Relaxed crystal structures

NaTlW2O8 (I-4), relaxed in r2SCAN:
{"group": "I-4", "cell": {"a": 5.174, "c": 11.156}, "sites": [["Na", "2a", 0, 0, 0], ["Tl", "2c", 0, 0.5, 0.25], ["W", "2b", 0, 0, 0.5], ["W", "2d", 0, 0.5, 0.75], ["O", "8g", 0.1558, 0.2409, 0.41], ["O", "8g", 0.1659, 0.7424, 0.8352]]}

NaHfTaWO8 (I-4), relaxed in r2SCAN:
{"group": "I-4", "cell": {"a": 5.016, "c": 11.003}, "sites": [["Na", "2a", 0, 0, 0], ["Hf", "2c", 0, 0.5, 0.25], ["W", "2b", 0, 0, 0.5], ["Ta", "2d", 0, 0.5, 0.75], ["O", "8g", 0.1778, 0.238, 0.4091], ["O", "8g", 0.2029, 0.7631, 0.829]]}

NaHfTaWO8 (I-4), relaxed in r2SCAN:
{"group": "I-4", "cell": {"a": 5.1, "c": 10.563}, "sites": [["Na", "2a", 0, 0, 0], ["Hf", "2c", 0, 0.5, 0.25], ["Ta", "2b", 0, 0, 0.5], ["W", "2d", 0, 0.5, 0.75], ["O", "8g", 0.1558, 0.2598, 0.3981], ["O", "8g", 0.1823, 0.7383, 0.8386]]}

NaYbW2O8 (I-4), relaxed in r2SCAN:
{"group": "I-4", "cell": {"a": 5.162, "c": 11.093}, "sites": [["Na", "2a", 0, 0, 0], ["Yb", "2c", 0, 0.5, 0.25], ["W", "2b", 0, 0, 0.5], ["W", "2d", 0, 0.5, 0.75], ["O", "8g", 0.1513, 0.2436, 0.409], ["O", "8g", 0.1685, 0.7437, 0.8339]]}

NaTa3O8 (I-4), relaxed in r2SCAN:
{"group": "I-4", "cell": {"a": 4.94, "c": 10.74}, "sites": [["Na", "2a", 0, 0, 0], ["Ta", "2c", 0, 0.5, 0.25], ["Ta", "2b", 0, 0, 0.5], ["Ta", "2d", 0, 0.5, 0.75], ["O", "8g", 0.1965, 0.2414, 0.3998], ["O", "8g", 0.2195, 0.766, 0.8297]]}
